Relaxed surfaces of AuSb16F47 (P1)

Miller indices refer to the conventional cell with roughly a = 10.4 Å, b = 10.4 Å, c = 9.8 Å, alpha = 89.0°, beta = 89.0°, gamma = 87.3°. A slab's termination, or an adsorbate's site, needn't be the most stable one. Unless it was free, the lattice is the bulk crystal's, which may come from another functional.

A (110) slab (2 Au, 94 F and 32 Sb atoms), relaxed in r2SCAN+rVV10 with the first 57 atoms held:
128
Lattice="9.5094 0 0 0.0721 14.396 0 0 0 28.9455" pbc="T T F"
F 5.998 9.813 11.905
Sb 4.957 0.129 12.038
F 1.209 2.515 11.987
Sb 0.202 7.313 12.005
Sb 4.994 7.31 11.988
F 3.525 8.699 12.028
F 1.165 9.72 11.976
Sb 0.236 0.131 12.086
F 5.951 2.476 12.051
F 1.156 5.048 12.204
F 5.934 5.02 12.182
F 1.282 12.255 12.224
F 6.088 12.333 12.206
F 8.318 8.643 12.445
F 3.541 1.432 12.506
F 8.33 1.445 12.521
Sb 7.347 3.72 12.649
Sb 2.584 3.754 12.635
F 3.523 6.115 12.588
Sb 2.637 10.868 12.58
Sb 7.423 10.943 12.637
F 8.326 6.1 12.688
F 3.682 13.258 12.7
F 8.477 13.282 12.8
F 5.558 0.272 13.903
F 0.809 7.468 13.865
F 0.781 0.337 13.976
Au 5.37 8.006 14.396
F 1.034 3.504 14.549
F 5.798 3.627 14.583
F 1.075 10.764 14.55
F 5.817 10.851 14.645
Sb 2.614 0.089 15.649
F 8.54 4.892 15.592
F 3.812 5.066 15.603
F 8.481 12.129 15.596
F 3.727 12.167 15.595
Sb 7.392 0.132 15.682
F 3.662 2.458 15.742
Sb 2.655 7.271 15.72
F 8.467 2.332 15.838
Sb 7.604 7.206 15.847
F 8.53 9.546 15.757
F 3.841 9.596 15.939
F 1.323 13.172 16.202
F 1.338 5.938 16.317
F 6.091 13.21 16.255
F 6.076 1.393 16.414
Sb 0.333 3.639 16.385
Sb 5.025 3.71 16.391
Sb 0.31 10.913 16.352
F 1.355 1.35 16.5
F 6.273 5.906 16.516
F 1.385 8.549 16.512
Sb 5.08 11.064 16.463
F 6.306 8.512 16.657
F 3.444 14.25 17.418
F 0.755 3.348 7.04
F 0.778 10.622 7.016
F 5.578 3.341 7.079
F 5.61 10.663 7.065
F 3.565 4.846 8.122
F 8.293 4.856 8.201
Sb 2.625 7.193 8.171
Sb 7.395 7.221 8.247
F 3.644 12.122 8.203
Sb 2.596 0.033 8.322
F 8.379 12.094 8.252
Sb 7.353 0.026 8.39
F 1.151 5.915 8.422
F 3.584 9.451 8.449
F 3.591 2.219 8.541
F 5.927 5.945 8.535
F 8.349 9.438 8.546
F 8.334 2.217 8.552
F 1.234 13.142 8.706
Sb 0.196 3.633 8.832
Sb 4.949 3.645 8.846
Sb 0.253 10.812 8.833
F 6.008 13.142 8.848
F 1.239 8.386 8.865
F 5.997 8.424 8.887
Sb 4.974 10.81 8.851
F 1.226 1.241 9.021
F 5.996 1.246 9.09
F 3.194 6.909 9.968
F 7.976 7.001 10.071
F 3.302 14.232 10.128
F 8.119 14.25 10.183
F 3.138 11.128 10.723
F 7.911 3.838 10.791
F 3.141 3.875 10.773
F 8.065 11.134 10.817
F 3.49 7.162 17.472
F 8.175 14.374 17.487
F 8.319 7.135 17.678
F 2.974 4.345 18.176
F 3.235 11.152 18.235
F 7.932 11.194 18.24
F 8.402 4.272 18.4
F 6.55 2.587 18.694
F 3.969 2.028 18.89
Sb 5.173 0.504 19.331
Sb 0.426 0.139 19.53
F 1.467 2.532 19.53
Sb 5.091 7.379 19.505
F 5.992 9.86 19.546
F 5.917 4.881 19.686
Sb 0.218 7.339 19.741
F 3.651 8.784 19.68
F 1.308 9.828 19.67
F 8.384 8.815 19.814
F 8.566 1.541 19.865
F 1.512 12.33 19.889
F 6.017 12.363 19.883
Sb 7.465 3.682 20.022
Sb 2.82 3.854 20.026
F 3.635 6.192 20.098
Sb 2.846 10.895 20.104
Sb 7.459 11.042 20.098
F 8.554 13.284 20.055
F 3.727 14.001 20.148
F 1.24 4.999 20.227
F 8.257 6.207 20.346
F 5.503 7.65 21.342
F 0.898 0.306 21.361
Au 5.788 1.706 21.533
F 0.642 7.714 21.564

A (110) slab (2 Au, 94 F and 32 Sb atoms), relaxed in r2SCAN+rVV10 with the first 56 atoms held:
128
Lattice="9.5094 0 0 0.0721 14.396 0 0 0 28.6993" pbc="T T F"
F 8.54 4.892 12.049
Sb 2.614 0.089 12.106
Sb 7.392 0.132 12.138
F 3.812 5.066 12.06
F 8.481 12.129 12.053
F 3.727 12.167 12.052
F 3.662 2.458 12.199
Sb 2.655 7.271 12.176
F 8.53 9.546 12.213
F 8.467 2.332 12.294
Sb 7.604 7.206 12.304
F 3.841 9.596 12.395
F 1.323 13.172 12.658
F 6.091 13.21 12.712
Sb 0.333 3.639 12.841
Sb 5.025 3.71 12.847
F 1.338 5.938 12.773
Sb 0.31 10.913 12.809
F 6.076 1.393 12.871
Sb 5.08 11.064 12.92
F 1.355 1.35 12.957
F 6.273 5.906 12.973
F 1.385 8.549 12.969
F 6.306 8.512 13.114
F 3.449 7.149 13.949
F 3.444 14.25 13.874
F 8.176 14.373 13.956
F 8.323 7.127 14.15
F 3.201 3.996 14.549
F 8.131 3.982 14.64
F 8.039 11.093 14.617
F 3.281 11.163 14.601
F 1.258 2.601 15.841
F 6.092 2.695 15.771
Sb 0.296 0.195 15.871
Sb 5.087 0.192 15.854
F 3.618 1.58 15.894
Sb 5.123 7.406 15.904
F 1.375 9.792 15.853
F 6.116 9.753 15.917
Sb 0.402 7.409 15.951
F 6.1 12.298 16.048
F 1.375 5.137 16.089
F 6.181 5.215 16.072
F 1.322 12.326 16.07
F 8.411 1.525 16.311
Sb 2.73 3.749 16.445
F 3.706 8.709 16.371
F 8.496 8.722 16.386
Sb 7.516 3.825 16.503
Sb 2.749 11.032 16.501
Sb 7.513 10.997 16.515
F 3.689 13.392 16.454
F 3.775 6.14 16.566
F 8.492 13.377 16.554
F 8.57 6.164 16.665
F 3.055 3.914 7.114
F 3.018 11.289 7.076
F 7.782 4.008 7.154
F 8.03 11.346 7.177
F 3.568 8.69 8.221
F 6.013 9.922 8.312
Sb 0.269 7.36 8.425
Sb 5.061 7.354 8.391
F 1.187 9.73 8.432
Sb 0.324 0.181 8.484
Sb 5.032 0.182 8.479
F 1.21 2.497 8.475
F 5.949 2.497 8.5
F 8.335 1.438 8.657
F 1.154 5.117 8.717
F 8.327 8.665 8.68
F 3.554 1.439 8.84
F 5.913 5.104 8.803
F 6.114 12.474 8.801
F 3.514 6.21 8.86
Sb 2.695 10.906 8.902
F 1.317 12.346 8.864
Sb 2.628 3.795 8.958
Sb 7.374 3.776 8.994
F 8.334 6.191 9.043
Sb 7.487 11.025 8.968
F 3.71 13.342 9.071
F 8.497 13.39 9.137
F 0.773 0.441 10.346
F 5.567 0.366 10.327
F 0.799 7.55 10.272
Au 5.382 8.103 10.786
F 1.059 3.501 11.048
F 5.83 3.606 11.086
F 1.113 10.739 11.056
F 5.843 10.826 11.141
F 0.896 0.37 17.722
F 0.964 7.604 17.832
F 5.712 7.552 17.765
Au 5.493 0.807 18.285
F 1.067 3.699 18.477
F 1.107 10.694 18.456
F 5.926 10.836 18.531
F 5.807 3.781 18.568
F 8.664 12.12 19.523
F 3.968 12.322 19.516
Sb 2.739 0.169 19.629
F 8.472 4.978 19.699
Sb 2.726 7.383 19.681
Sb 7.48 7.417 19.683
F 8.547 2.462 19.781
F 3.704 5.014 19.801
F 3.688 9.804 19.754
Sb 7.713 0.031 19.89
F 8.499 9.655 19.913
F 3.909 2.508 19.973
F 1.481 13.151 20.047
F 1.329 6.048 20.118
F 6.055 6.054 20.108
F 1.422 1.483 20.32
Sb 0.399 3.778 20.274
F 1.368 8.683 20.338
F 6.085 8.685 20.285
Sb 0.488 10.883 20.265
Sb 5.171 10.979 20.293
Sb 5.207 3.934 20.386
F 6.422 13.05 20.399
F 6.34 1.324 20.578
F 3.495 14.373 21.389
F 3.349 7.291 21.478
F 8.047 7.253 21.489
F 8.467 14.284 21.667

A (1-10) slab (2 Au, 94 F and 32 Sb atoms), relaxed in r2SCAN+rVV10 with the first 48 atoms held:
128
Lattice="9.5094 0 0 -0.2591 14.819 0 0 0 27.8848" pbc="T T F"
F 3.019 7.812 11.842
F 8.064 0.126 11.915
F 3.19 0.328 11.938
Sb 7.345 1.972 12.013
F 7.751 7.73 11.965
Sb 2.396 2.099 12.08
Sb 7.039 9.545 12.139
Sb 2.262 9.578 12.097
Sb -0.057 5.813 12.162
Sb 4.735 5.83 12.159
Sb -0.117 13.141 12.177
Sb 4.605 13.189 12.175
F 0.549 3.951 12.297
F 5.205 11.322 12.298
F 0.429 11.249 12.362
Au 5.111 3.414 12.828
F 6.047 1.148 13.311
F 1.126 1.292 13.349
F 1.002 8.714 13.348
F 5.723 8.799 13.393
F 8.059 5.358 13.487
F 3.266 5.775 13.547
F 3.188 12.707 13.473
F 7.978 12.692 13.486
F 8.115 9.366 14.338
F 3.582 1.855 14.402
F 8.271 2.037 14.354
F 3.309 9.46 14.464
F 5.598 13.151 14.522
F 0.906 5.816 14.568
F 0.857 13.214 14.561
F 5.739 5.886 14.663
F 0.682 10.642 15.523
F 0.816 3.23 15.585
Sb -0.02 8.805 15.639
F 5.445 10.606 15.646
Sb 0.051 1.427 15.714
F 5.558 3.135 15.672
Sb 2.378 5.2 15.71
Sb 4.672 8.798 15.71
Sb 7.164 5.141 15.785
Sb 6.995 12.539 15.759
Sb 2.231 12.553 15.794
Sb 4.821 1.314 15.864
F 7.521 14.436 15.876
F 2.763 14.451 15.946
F 7.779 7.003 15.962
F 2.848 7.093 15.977
F 8.364 2.208 7.073
F 1.168 6.002 7.215
F 5.869 5.954 7.212
F 8.163 9.639 7.151
F 3.436 9.661 7.187
F 1.05 13.409 7.205
F 3.461 2.224 7.287
F 5.755 13.404 7.273
Sb 0.087 1.599 8.403
Sb 4.791 1.566 8.502
F 0.824 3.446 8.489
F 5.555 3.408 8.548
Sb 7.101 5.302 8.522
Sb -0.12 9.033 8.493
Sb 4.646 9.047 8.543
F 0.645 10.877 8.501
Sb 2.257 12.7 8.512
Sb 7.02 12.705 8.532
Sb 2.363 5.355 8.563
F 5.423 10.887 8.551
F 2.994 7.235 8.749
F 7.752 7.173 8.713
F 2.946 14.57 8.731
F 7.731 14.567 8.686
F 8.289 2.253 9.693
F 0.953 5.812 9.825
F 5.736 5.765 9.827
F 8.078 9.691 9.765
F 3.338 9.76 9.797
F 0.923 13.198 9.83
F 3.596 2.211 9.909
F 5.728 13.201 9.897
F 6.022 1.313 10.703
F 1.088 1.507 10.741
F 0.913 9.036 10.774
F 5.692 8.995 10.809
F 8.108 5.127 10.91
F 3.285 5.236 10.937
F 8.091 12.449 10.888
F 3.281 12.536 10.881
F 8.222 2.164 16.94
F 8.189 9.579 16.916
F 3.488 2.165 16.994
F 1.04 5.554 17.105
F 3.477 9.565 17.072
F 0.842 12.998 17.105
F 5.626 12.977 17.091
F 5.855 5.589 17.188
F 1.041 8.814 17.913
F 1.07 1.54 17.969
F 5.928 8.722 18.003
F 5.867 1.44 18.053
F 8.259 4.901 18.124
F 3.459 5.039 18.089
F 3.224 12.309 18.186
F 8.005 12.401 18.175
F 3.134 0.173 18.941
F 8.084 7.448 18.924
F 7.977 0.141 19.14
F 3.164 7.624 19.18
Sb 7.359 9.269 19.205
Sb 2.406 1.954 19.329
Sb 2.314 9.402 19.283
Sb 7.233 1.954 19.355
F 5.475 3.768 19.403
Sb 0.051 5.58 19.404
Sb 4.766 5.612 19.407
F 0.551 11.178 19.362
Sb -0.145 13.037 19.419
F 0.692 3.696 19.509
Sb 4.449 13.011 19.55
Au 5.115 10.648 20.326
F 1.213 1.128 20.58
F 1.085 8.632 20.551
F 6.062 1.233 20.683
F 3.471 5.036 20.702
F 8.242 5.129 20.724
F 6.328 8.427 20.652
F 8.171 12.454 20.8
F 2.943 12.917 20.761

A (010) slab (2 Au, 94 F and 32 Sb atoms), relaxed in r2SCAN+rVV10 with the first 75 atoms held:
128
Lattice="9.5094 0 0 0.1656 10.3854 0 0 0 34.6375" pbc="T T F"
F 1.209 8.119 11.523
F 5.951 8.137 11.596
F 1.172 3.222 12.115
F 3.283 4.908 12.075
F 3.646 2.101 12.238
F 8.158 5.037 12.232
F 6.107 3.341 12.278
F 8.374 1.972 12.354
F 5.632 0.365 12.549
F 0.869 0.255 12.613
F 3.541 7.73 12.659
F 8.33 7.75 12.661
Sb 0.236 6.519 13.293
Sb 4.957 6.484 13.261
Sb 0.167 1.659 13.802
Sb 4.859 1.713 13.756
F 3.496 0.372 14.195
F 8.302 0.353 14.352
F 5.558 7.915 14.466
F 0.781 8.012 14.47
F 3.61 6.068 14.629
F 3.035 3.128 14.745
F 8.405 6.156 14.681
F 7.965 3.182 14.818
F 6.016 5.068 14.943
F 1.21 5.026 15.01
F 5.91 0.107 15.426
F 1.189 0.137 15.517
Sb 2.614 9.032 15.82
Sb 7.392 9.085 15.812
Sb 2.565 4.307 16.25
Sb 7.351 4.401 16.236
F 5.926 3.087 16.529
F 1.093 3.072 16.645
F 1.251 8.506 17.144
F 6.018 8.571 17.154
F 3.372 10.129 17.227
F 8.104 10.273 17.196
F 3.453 2.394 17.41
F 3.655 7.369 17.436
F 8.409 7.343 17.464
F 8.246 2.653 17.742
F 1.003 5.64 17.705
F 5.745 5.769 17.708
Sb 0.13 1.407 18.383
Sb 4.922 1.392 18.373
Sb 5.008 7.215 18.832
Sb 0.238 7.03 18.861
F 8.458 5.648 19.419
F 3.769 5.813 19.511
F 3.451 0.983 19.646
F 0.736 2.842 19.576
Au 5.298 3.598 19.565
F 8.254 1.044 19.727
F 3.209 8.484 19.938
F 7.967 8.447 19.999
F 1.25 10.347 20.138
F 6.028 10.312 20.143
F 1.313 5.488 20.66
F 6.234 5.566 20.787
Sb 2.583 4.027 21.016
Sb 7.532 4.072 21.152
Sb 2.677 9.748 21.364
Sb 7.441 9.734 21.398
F 1.303 8.417 21.794
F 6.044 8.435 21.866
F 3.377 5.206 22.345
F 1.266 3.519 22.385
F 3.74 2.399 22.508
F 6.201 3.639 22.548
F 8.251 5.335 22.502
F 8.468 2.269 22.624
F 5.725 0.663 22.819
F 0.962 0.552 22.883
F 3.634 8.028 22.93
F 8.584 6.896 7.154
F 4.006 7.26 7.181
F 2.624 1.542 7.454
F 8.437 2.617 7.563
F 0.929 4.948 7.725
F 5.819 5.306 7.782
Sb 4.381 0.859 8.097
Sb 0.069 1.208 8.181
Au 5.325 3.163 8.247
Sb 0.29 6.524 8.581
Sb 5.041 6.862 8.727
F 3.638 5.656 9.323
F 8.133 0.74 9.41
F 8.348 5.483 9.424
F 0.696 2.439 9.536
F 7.959 8.191 9.733
F 3.279 8.325 9.713
F 3.458 0.869 9.836
F 5.974 10.011 9.814
F 1.256 10.073 9.846
F 1.199 5.184 10.483
F 6.018 5.243 10.574
Sb 2.503 3.733 10.741
Sb 7.373 3.858 10.857
Sb 7.357 9.442 11.101
Sb 2.6 9.468 11.184
F 8.44 8.028 22.981
Sb 5.06 6.82 23.515
Sb 0.363 6.857 23.611
Sb 4.958 1.998 24.015
Sb 0.243 1.91 24.086
F 3.499 0.742 24.385
F 8.314 0.677 24.576
F 5.655 8.231 24.697
F 0.92 8.295 24.777
F 3.704 6.336 24.9
F 3.094 3.584 24.999
F 8.509 6.389 24.999
F 7.983 3.591 25.083
F 6.089 5.558 25.532
F 5.842 0.387 25.577
F 1.179 0.408 25.715
F 1.337 5.602 25.725
Sb 7.388 9.573 26.288
Sb 2.863 9.681 26.29
Sb 2.839 4.712 26.539
Sb 7.543 4.776 26.53
F 6.201 3.527 27.093
F 1.518 3.481 27.168
F 3.342 0.801 27.254
F 7.759 0.576 27.463
F 6.054 8.92 27.511
F 1.782 9.068 27.745
